Relaxed structures: CoSi on InGaAs2(001)

The contact is strained to fit the semiconductor's face, in one or more orientations, and the learned potential PET-MAD chose the terminations. DFT then relaxed each cell, with the semiconductor's middle held.

A periodic cell with two interfaces (As54Co64Ga24In24Si56), relaxed in r2SCAN:
222
Lattice="-4.1541 4.1541 0 -12.4624 -12.4624 0 3.3929 -0.3655 37.1116" pbc="T T T"
As -14.54 -8.308 0
As -10.385 -8.308 0
As -10.385 -4.154 0
As -6.231 -4.154 0
As -6.231 0 0
As -2.077 0 0
In -10.385 -10.385 1.597
In -10.385 -6.231 1.597
In -6.231 -6.231 1.597
In -6.231 -2.077 1.597
In -2.077 -2.077 1.597
In -2.077 2.077 1.597
As -12.462 -10.385 3.195
As -12.462 -6.231 3.195
As -8.308 -6.231 3.195
As -8.308 -2.077 3.195
As -4.154 -2.077 3.195
As -4.154 2.077 3.195
Ga -12.462 -8.308 4.557
Ga -8.308 -8.308 4.557
Ga -8.308 -4.154 4.557
Ga -4.154 -4.154 4.557
Ga -4.154 0 4.557
Ga 0 0 4.557
As -10.367 -8.293 5.929
As -14.534 -8.243 5.915
As -10.382 -4.192 5.95
As -6.252 -4.195 5.927
As -6.256 -0.04 5.881
As -2.074 0.017 5.904
In -2.127 -2.11 7.426
In -6.36 -2.099 7.49
In -2.032 2.13 7.467
In -10.331 -10.338 7.573
In -10.298 -6.265 7.6
In -6.321 -6.27 7.55
As -4.241 -2.128 8.982
As -4.181 2.034 8.951
As -12.446 -10.234 9.121
As -12.383 -6.196 9.188
As -8.405 -2.102 9.171
As -8.278 -6.261 9.326
Ga -0.17 0.038 10.202
Ga -4.095 -0.095 10.32
Ga -4.315 -4.123 10.46
Ga -8.416 -4.1 10.648
Ga -12.537 -8.131 10.717
Ga -8.056 -8.421 10.799
As -6.192 0.397 11.544
As -14.832 -8.815 11.57
As -2.11 0.134 11.705
As -10.39 -9.105 11.809
As -6.233 -3.335 12.188
As -9.549 -6.252 12.398
Si -10.713 -3.806 12.792
Co -11.526 -7.39 12.991
Co -8.486 -4.268 12.999
Co -2.403 1.941 13.035
Si -13.73 -7.116 13.067
Co -5.629 -1.296 13.061
Si -7.763 -0.907 13.076
Si -4.549 2.186 13.139
Co -8.357 -9.223 13.591
Co 0.984 0.059 13.732
Co -5.351 -6.18 13.78
Co -2.256 -3.098 13.759
Co -1.737 -0.418 13.917
Co -10.989 -9.765 13.966
Co -7.958 -6.652 13.996
Co -4.92 -3.553 14.048
Si -0.555 1.488 14.434
Si -3.759 -1.637 14.455
Co -13.334 -8.79 14.616
Si -9.881 -7.892 14.627
Co -10.233 -5.651 14.557
Si -6.854 -4.788 14.619
Co -7.191 -2.595 14.66
Co -4.047 0.545 14.657
Si -12.183 -6.79 15.142
Si -9.114 -3.686 15.207
Si -5.997 -0.602 15.215
Si -2.832 2.528 15.205
Si -10.643 -11.43 15.578
Si -7.549 -8.339 15.569
Si -4.47 -5.218 15.645
Si -1.344 -2.093 15.593
Si -11.746 -9.187 16.142
Co -0.216 -0.123 16.119
Co -9.525 -9.494 16.209
Co -6.47 -6.388 16.233
Si -8.661 -6.059 16.19
Co -3.348 -3.242 16.179
Si -5.559 -2.942 16.22
Si -2.43 0.167 16.151
Co -10.539 -7.205 16.827
Co -4.331 -0.959 16.842
Co -1.183 2.156 16.812
Co -7.446 -4.079 16.879
Co -13.142 -7.703 17.097
Co -10.053 -4.593 17.13
Co -3.824 1.65 17.116
Co -6.947 -1.463 17.162
Co -11.298 -10.882 17.721
Co -8.181 -7.758 17.749
Co -1.967 -1.509 17.731
Si -2.679 3.534 17.741
Si -12.015 -5.814 17.774
Co -5.081 -4.63 17.78
Si -8.926 -2.693 17.805
Si -5.811 0.434 17.778
Si -10.141 -8.875 18.344
Si -0.807 0.481 18.318
Si -7.036 -5.752 18.383
Si -3.924 -2.622 18.357
Si -12.752 -9.38 18.729
Si -3.416 -0.017 18.745
Si -9.637 -6.265 18.771
Si -6.537 -3.133 18.802
Si -9.7 -11.269 19.309
Si -0.357 -1.891 19.313
Co -2.299 1.941 19.349
Si -6.584 -8.151 19.352
Co -11.639 -7.427 19.351
Si -3.475 -5.009 19.374
Co -8.529 -4.305 19.389
Co -5.425 -1.163 19.378
Co -8.473 -9.294 19.975
Co -5.364 -6.159 20.003
Co -2.248 -3.007 19.996
Co 0.861 0.069 19.972
Co -11.089 -9.791 20.247
Co -7.97 -6.672 20.288
Co -4.855 -3.514 20.291
Co -1.748 -0.413 20.27
Co -13.399 -8.812 20.882
Si -9.948 -7.902 20.912
Co -10.253 -5.693 20.95
Co -4.041 0.602 20.887
Si -0.607 1.459 20.915
Si -6.845 -4.765 20.965
Co -7.138 -2.55 20.996
Si -3.737 -1.617 20.955
Si -12.223 -6.817 21.484
Si -9.104 -3.685 21.525
Si -5.983 -0.508 21.524
Si -2.897 2.573 21.528
Si -10.697 -11.461 21.907
Si -7.606 -8.342 21.922
Si -4.484 -5.162 21.903
Si -1.341 -2.057 21.964
Co -9.599 -9.539 22.467
Si -11.799 -9.196 22.489
Co -6.463 -6.386 22.461
Co -3.345 -3.198 22.487
Si -2.446 0.246 22.472
Co -0.201 -0.1 22.567
Si -8.645 -6.115 22.675
Si -5.528 -2.884 22.68
Co -10.56 -7.276 23.094
Co -4.326 -0.85 23.133
Co -1.207 2.165 23.11
Co -7.427 -4.082 23.197
Co -13.188 -7.7 23.344
Co -10.091 -4.602 23.366
Co -6.959 -1.344 23.376
Co -3.779 1.773 23.515
Si -7.907 -10.113 24.043
Si -4.813 -6.888 23.97
Co -11.29 -10.827 24.096
Co -8.286 -7.982 24.088
Co -5.083 -4.748 24.071
Si -1.686 -3.589 24.052
Co -1.957 -1.373 24.104
Si 1.628 -0.589 24.286
As -0.85 0.61 24.738
As -10.322 -8.697 24.886
As -3.712 -0.252 25.293
As -6.885 -4.487 25.399
As -3.395 -4.708 25.541
As -6.559 -8.67 25.591
In -2.88 2.142 26.629
In -11.083 -11.072 26.68
In -2.671 -2.371 26.68
In -11.129 -6.883 26.863
In -7.14 -6.524 26.988
In -6.942 -2.538 27.135
As -0.765 1.702 28.293
As -9.095 -10.833 28.414
As -0.688 -2.382 28.406
As -4.738 -2.417 28.472
As -9.154 -6.646 28.592
As -4.98 -6.594 28.568
Ga -13.235 -8.755 29.776
Ga -9.098 -8.75 29.846
Ga -4.855 -0.323 29.792
Ga -0.771 -0.317 29.767
Ga -9.11 -4.519 29.897
Ga -4.863 -4.492 29.868
As -11.181 -8.695 31.183
As -7.035 -8.694 31.216
As -6.983 -4.511 31.194
As -2.776 -4.515 31.19
As 1.308 -0.368 31.16
As -2.809 -0.348 31.185
In -11.147 -10.751 32.789
In -11.147 -6.597 32.789
In -6.992 -6.597 32.789
In -6.992 -2.443 32.789
In -2.838 -2.443 32.789
In -2.838 1.712 32.789
As -9.069 -10.751 34.386
As -9.069 -6.597 34.386
As -4.915 -6.597 34.386
As -4.915 -2.443 34.386
As -0.761 -2.443 34.386
As -0.761 1.712 34.386
Ga -13.224 -8.674 35.749
Ga -9.069 -8.674 35.749
Ga -9.069 -4.52 35.749
Ga -4.915 -4.52 35.749
Ga -4.915 -0.366 35.749
Ga -0.761 -0.366 35.749

A periodic cell with two interfaces (As53Co75Ga24In24Si67), relaxed in r2SCAN:
243
Lattice="4.1541 4.1541 0 -12.4624 12.4624 0 0.8667 -0.7749 38.9899" pbc="T T T"
As -2.077 4.154 0
As 2.077 4.154 0
As -6.231 8.308 0
As -2.077 8.308 0
As -10.385 12.462 0
As -6.231 12.462 0
In 2.077 2.077 1.597
In -2.077 6.231 1.597
In 2.077 6.231 1.597
In -6.231 10.385 1.597
In -2.077 10.385 1.597
In -6.231 14.54 1.597
As 0 2.077 3.195
As -4.154 6.231 3.195
As 0 6.231 3.195
As -8.308 10.385 3.195
As -4.154 10.385 3.195
As -8.308 14.539 3.195
Ga 0 4.154 4.557
Ga 4.154 4.154 4.557
Ga -4.154 8.308 4.557
Ga 0 8.308 4.557
Ga -8.308 12.462 4.557
Ga -4.154 12.462 4.557
As -2.086 4.12 5.909
As 2.041 4.245 5.923
As -2.077 8.313 5.924
As -6.195 12.348 5.934
As -10.381 12.506 5.883
As -6.237 8.271 5.953
In -10.224 10.363 7.352
In 1.829 2.144 7.454
In -1.984 6.203 7.47
In 1.94 6.283 7.635
In -6.107 10.284 7.64
In -2.072 10.351 7.589
As -8.303 14.717 8.621
As -4.067 6.163 9.034
As -8.256 10.49 9.107
As -0.132 2.283 9.223
As -0.113 6.182 9.328
As -4.087 10.011 9.327
Ga -8.351 12.766 9.979
Ga 0.014 0.011 10.1
Ga -4.13 4.226 10.497
Ga -3.976 7.936 10.746
Ga 0.102 4.229 11.053
As -10.377 12.615 11.296
Ga -4.343 11.053 11.534
As -8.397 9.683 11.594
As 2.489 3.405 11.73
As -6.504 12.461 11.669
As -5.719 5.991 11.98
As -2.556 2.965 12.079
Co -3.678 4.907 12.812
Co -6.905 8.141 12.798
Co -9.793 11.141 12.902
Co -4.174 7.513 13.019
Co -1.089 4.388 13.138
Co -7.126 10.754 13.136
Co -10.3 13.978 13.1
Si -2.207 6.451 13.404
Si -5.342 9.49 13.615
Co -3.208 9.938 13.649
Si 0.747 3.319 13.743
Co -0.047 6.785 13.812
Si -8.507 12.704 13.81
Co 2.937 3.767 13.924
Co -6.357 13.068 13.855
Si -7.539 15.088 14.096
Si -1.23 8.734 14.196
Si 1.932 5.667 14.335
Si -4.35 11.918 14.272
Si 0.367 1.029 14.59
Si -5.843 7.2 14.639
Si -2.713 4.105 14.733
Si -8.912 10.309 14.749
Co -3.87 6.094 15.242
Si -3.533 8.284 15.174
Si -0.451 5.182 15.275
Co -6.963 9.212 15.304
Si -6.663 11.42 15.337
Co -10.153 12.345 15.322
Si 2.654 2.076 15.351
Co -0.769 2.981 15.393
Co -1.571 7.073 15.938
Co -4.665 10.181 15.904
Co -7.829 13.324 16.016
Co 1.507 3.959 16.059
Co 4.129 3.482 16.238
Co -2.08 9.691 16.178
Co 1.016 6.59 16.278
Co -5.205 12.814 16.268
Co -5.24 7.825 16.799
Si -1.242 1.287 16.928
Co 0.956 1.602 16.872
Si -4.355 4.414 16.861
Co -2.145 4.725 16.875
Si -7.451 7.517 16.853
Si -10.591 10.666 16.882
Co -8.361 10.948 16.88
Si -3.25 6.683 17.424
Si -0.153 3.558 17.534
Si -6.342 9.788 17.451
Si -9.507 12.921 17.488
Si -3.745 9.28 17.822
Si 2.463 3.051 17.917
Si -0.652 6.173 17.886
Si -6.878 12.414 17.885
Si -5.631 6.227 18.403
Co -4.899 11.289 18.448
Si 0.581 0.013 18.469
Si -2.527 3.119 18.474
Co 1.308 5.065 18.523
Co -1.798 8.173 18.461
Si -8.756 9.351 18.451
Co -8.037 14.422 18.496
Co -3.655 5.012 19.1
Co -6.763 8.123 19.07
Co -9.896 11.257 19.113
Co -0.546 1.895 19.159
Co 2.058 1.4 19.439
Co -1.048 4.506 19.437
Co -4.155 7.62 19.353
Co -7.273 10.742 19.375
Si -2.264 6.487 20.041
Co -0.051 6.795 20.047
Si -5.375 9.605 20.011
Co -3.167 9.916 19.982
Co -6.289 13.051 20.023
Si 0.845 3.373 20.11
Co 3.059 3.693 20.07
Si -8.503 12.737 20.062
Si -1.167 8.755 20.609
Si -4.28 11.884 20.596
Si 1.95 5.642 20.682
Si -7.409 15.017 20.656
Si -2.715 4.092 21.047
Si -5.828 7.212 20.979
Si -8.947 10.347 21.012
Si 0.391 0.992 21.096
Si -0.438 5.188 21.641
Co -3.876 6.1 21.618
Si -3.555 8.311 21.562
Co -6.982 9.23 21.597
Si -6.674 11.444 21.582
Si 2.668 2.102 21.662
Co -0.756 2.984 21.719
Co -10.104 12.355 21.663
Co -4.689 10.214 22.216
Co 1.535 3.975 22.341
Co -1.574 7.077 22.261
Co -7.806 13.347 22.273
Co -2.084 9.704 22.514
Co -5.192 12.829 22.524
Co 4.147 3.484 22.637
Co 1.04 6.576 22.595
Co -5.255 7.856 23.121
Co -8.354 10.982 23.144
Si -4.343 4.409 23.181
Co -2.126 4.71 23.22
Si -7.459 7.539 23.155
Si -10.567 10.665 23.219
Si -1.233 1.295 23.323
Co 0.972 1.637 23.27
Si -3.254 6.686 23.748
Si -6.355 9.816 23.731
Si -9.46 12.949 23.804
Si -0.135 3.582 23.896
Si -3.759 9.305 24.135
Si -0.645 6.146 24.242
Si -6.845 12.435 24.177
Si 2.512 3.076 24.313
Si -5.64 6.272 24.733
Co -1.797 8.191 24.745
Si -2.536 3.144 24.813
Si -8.716 9.381 24.759
Co -4.888 11.31 24.761
Si 0.579 0.051 24.902
Co 1.302 5.07 24.883
Co -7.953 14.41 24.892
Co -6.771 8.138 25.332
Co -9.815 11.261 25.339
Co -3.693 5.05 25.369
Co -0.569 1.937 25.583
Co -4.123 7.636 25.597
Co -7.174 10.734 25.602
Co 2.202 1.328 25.752
Co -0.978 4.456 25.938
Co -3.172 9.918 26.212
Si -2.337 6.501 26.304
Co -0.152 6.905 26.344
Si -5.398 9.545 26.35
Co -6.209 13.054 26.344
Si 0.968 3.354 26.376
Co 3.156 3.553 26.544
As -8.438 12.52 26.677
As -1.165 8.892 26.964
As -4.181 11.886 26.951
As -7.086 15.211 27.054
As -2.106 2.844 27.247
In 2.783 1.746 28.533
In -0.943 5.45 28.505
In 3 4.941 28.691
In -5.274 9.059 28.931
In -5.509 13.578 28.862
In -5.309 6.283 29.158
As 0.866 1.301 30.3
As 0.945 5.366 30.331
As -3.061 5.453 30.256
As -7.479 9.66 30.325
As -7.651 13.775 30.348
As -3.258 9.631 30.491
Ga -3.223 3.371 31.619
Ga 0.827 3.346 31.719
Ga -3.16 7.497 31.742
Ga -11.596 11.687 31.691
Ga -7.53 11.711 31.714
Ga -7.498 7.581 31.769
As -1.217 3.366 33.078
As 2.934 3.381 33.059
As -5.334 7.533 33.056
As -1.103 7.532 33.078
As -9.564 11.683 33.092
As -5.439 11.704 33.08
In -1.21 1.302 34.667
In -5.365 5.456 34.667
In -1.21 5.456 34.667
In -9.519 9.611 34.667
In -5.365 9.611 34.667
In -9.519 13.765 34.667
As 0.867 1.302 36.264
As -3.287 5.456 36.264
As 0.867 5.456 36.264
As -7.442 9.611 36.264
As -3.287 9.611 36.264
As -7.442 13.765 36.264
Ga -3.287 3.379 37.627
Ga 0.867 3.379 37.627
Ga -7.442 7.533 37.627
Ga -3.287 7.533 37.627
Ga -11.596 11.688 37.627
Ga -7.442 11.688 37.627

A periodic cell with two interfaces (As54Co72Ga25In25Si63), relaxed in r2SCAN:
239
Lattice="8.3083 0 0 0 12.4624 0 -1.1396 -4.0686 38.4849" pbc="T T T"
As 2.077 0 0
As 6.231 0 0
As 2.077 4.154 0
As 6.231 4.154 0
As 2.077 8.308 0
As 6.231 8.308 0
In 2.077 2.077 1.597
In 6.231 2.077 1.597
In 2.077 6.231 1.597
In 6.231 6.231 1.597
In 2.077 10.385 1.597
In 6.231 10.385 1.597
As 0 2.077 3.195
As 4.154 2.077 3.195
As 0 6.231 3.195
As 4.154 6.231 3.195
As 0 10.385 3.195
As 4.154 10.385 3.195
Ga 0 0 4.557
Ga 4.154 0 4.557
Ga 0 4.154 4.557
Ga 4.154 4.154 4.557
Ga 0 8.308 4.557
Ga 4.154 8.308 4.557
As 2.084 0.031 5.945
As 6.236 0.029 5.945
As 2.078 4.051 5.912
As 6.231 4.053 5.92
As 2.07 8.319 5.88
As 6.223 8.365 5.928
In 1.987 6.186 7.365
In 6.149 6.19 7.37
In 2.045 10.378 7.492
In 6.224 10.451 7.589
In 6.313 2.037 7.669
In 2.128 2.051 7.677
As -0.088 6.205 8.936
As 4.054 6.213 8.927
As 4.081 10.517 9.122
As 0.029 10.532 9.151
As 0.084 2.061 9.403
As 4.272 2.073 9.419
Ga -0.1 8.312 10.215
Ga 4.042 8.307 10.216
Ga 0.163 4.321 10.485
Ga 4.12 4.336 10.488
Ga 0.632 0.01 10.912
Ga 3.622 -0.033 10.861
Ga 6.133 1.738 11.471
As 1.932 7.848 11.52
As 6.087 7.963 11.536
As 6.294 4.27 12.012
As 6.357 10.549 12.027
As 2.145 4.141 12.088
As 2.218 10.362 12.127
Co 0.153 -1.347 12.894
Co 4.324 -1.34 12.889
Co 2.24 0.192 12.95
Co 0.09 4.84 12.901
Co 4.276 4.842 12.915
Co 6.42 0.214 13.132
Co 2.235 6.371 13.163
Co 6.389 6.425 13.159
Si 0.157 0.834 13.629
Si 4.258 0.821 13.638
Co 5.524 2.667 13.733
Si 0.119 6.973 13.714
Si 4.265 6.991 13.712
Co 1.365 8.835 13.721
Co 5.525 8.87 13.702
Co 1.372 2.685 13.787
Si 3.472 3.29 14.309
Si 7.628 3.309 14.326
Si 3.486 9.567 14.311
Si 7.627 9.559 14.295
Si 1.425 -1.326 14.713
Si 5.579 -1.333 14.728
Si 1.388 4.862 14.762
Si 5.553 4.867 14.758
Si 2.215 1.191 15.244
Co 3.458 -0.668 15.314
Co 7.627 -0.666 15.325
Si 6.367 1.191 15.274
Co 3.444 5.536 15.344
Co 7.593 5.541 15.347
Si 2.209 7.413 15.312
Si 6.361 7.424 15.303
Co 0.189 1.775 15.988
Co 4.333 1.775 15.974
Co 0.174 8.02 15.982
Co 4.327 8.02 15.976
Co 2.237 3.325 16.249
Co 6.388 3.322 16.245
Co 2.241 9.576 16.219
Co 6.393 9.572 16.22
Co 1.39 -0.432 16.881
Co 5.544 -0.432 16.888
Si 0.118 3.913 16.919
Si 4.272 3.911 16.916
Co 1.376 5.794 16.907
Co 5.529 5.792 16.906
Si 0.122 10.161 16.894
Si 4.278 10.161 16.9
Si 3.496 0.233 17.485
Si 7.654 0.232 17.49
Si 3.493 6.464 17.5
Si 7.645 6.466 17.501
Si 1.42 1.77 17.888
Si 5.57 1.767 17.887
Si 1.417 8.007 17.879
Si 5.57 8.006 17.881
Si 2.2 -1.916 18.463
Si 6.356 -1.915 18.468
Co 3.464 2.43 18.492
Co 7.615 2.431 18.489
Si 2.201 4.307 18.481
Si 6.355 4.309 18.48
Co 3.462 8.667 18.469
Co 7.614 8.67 18.471
Co 0.161 -1.335 19.135
Co 4.315 -1.336 19.134
Co 0.16 4.891 19.15
Co 4.316 4.889 19.15
Co 2.239 0.231 19.391
Co 6.392 0.229 19.392
Co 2.238 6.458 19.394
Co 6.389 6.461 19.394
Co 1.37 8.92 20.042
Si 0.122 0.81 20.073
Si 4.278 0.81 20.076
Co 1.384 2.686 20.07
Co 5.539 2.688 20.07
Si 0.121 7.041 20.061
Si 4.279 7.042 20.067
Co 5.54 8.923 20.055
Si 3.495 9.583 20.636
Si 3.497 3.348 20.672
Si 7.649 3.35 20.672
Si 7.645 9.591 20.663
Si 1.407 -1.33 21.045
Si 5.561 -1.341 21.048
Si 1.417 4.883 21.055
Si 5.572 4.885 21.053
Co 3.45 -0.672 21.643
Co 7.598 -0.661 21.64
Si 2.197 1.208 21.646
Si 6.347 1.212 21.65
Co 3.456 5.559 21.639
Co 7.614 5.559 21.635
Si 2.188 7.426 21.62
Si 6.348 7.442 21.632
Co 0.157 1.793 22.328
Co 4.316 1.788 22.336
Co 0.147 8.019 22.303
Co 4.312 8.021 22.307
Co 2.243 9.55 22.479
Co 2.266 3.345 22.572
Co 6.418 3.349 22.583
Co 6.404 9.599 22.572
Co 1.365 -0.392 23.165
Co 5.527 -0.416 23.196
Co 1.38 5.795 23.195
Co 5.528 5.802 23.176
Si 0.181 -2.292 23.272
Si 4.211 -2.269 23.285
Si 0.145 3.922 23.303
Si 4.29 3.934 23.312
Si -0.669 0.232 23.82
Si 3.461 0.216 23.81
Si -0.668 6.45 23.773
Si 3.488 6.467 23.784
Si 5.53 8.048 24.238
Si 1.415 8.065 24.194
Si 1.422 1.786 24.252
Si 5.566 1.792 24.276
Si 6.334 -1.868 24.791
Co -0.693 2.435 24.84
Co 3.459 2.441 24.815
Co -0.714 8.724 24.841
Co 3.42 8.737 24.781
Si 6.368 4.321 24.928
Si 2.238 4.321 24.982
Co 0.156 -1.341 25.389
Co 4.317 -1.278 25.408
Co 0.19 4.959 25.382
Co 4.354 5.002 25.403
Co 2.232 6.526 25.594
Co 6.405 6.513 25.586
Co 2.243 0.216 25.671
Co 6.367 0.231 25.725
As 2.28 -2.106 26.003
As 0.147 7.089 26.417
As 0.152 0.841 26.454
As 4.265 0.909 26.516
As 4.293 7.153 26.478
As -0.632 -2.805 27.011
In 4.962 -2.766 27.436
In -0.235 3.567 27.417
In 4.227 3.789 27.566
In 6.745 0.24 28.601
In 2.255 0.726 28.602
In 1.662 -2.194 28.666
As 2.053 3.321 29.021
In 0.922 6.267 28.957
As 6.23 2.819 29.156
As 6.622 6.154 29.46
As 3.367 6.389 29.789
As 4.022 -2.323 29.965
As -0.092 -2.653 30.709
Ga 6.637 8.061 30.844
Ga 3.281 -0.153 31.031
Ga 6.81 4.315 31.09
Ga 7.379 -0.359 31.23
Ga 2.736 4.439 31.163
Ga 3.21 8.266 31.281
As 1.151 0.101 32.51
As 5.267 0.083 32.53
As 0.661 4.252 32.513
As 1.086 8.492 32.492
As 4.835 4.21 32.564
As 5.159 8.355 32.707
In 0.937 -1.992 34.162
In 5.092 -1.992 34.162
In 0.937 2.163 34.162
In 5.092 2.163 34.162
In 0.937 6.317 34.162
In 5.092 6.317 34.162
As 3.014 -1.992 35.759
As 7.169 -1.992 35.759
As 3.014 2.163 35.759
As 7.169 2.163 35.759
As 3.014 6.317 35.759
As 7.169 6.317 35.759
Ga 3.014 0.085 37.122
Ga 7.169 0.085 37.122
Ga 3.014 4.24 37.122
Ga 7.169 4.24 37.122
Ga 3.014 8.394 37.122
Ga 7.169 8.394 37.122
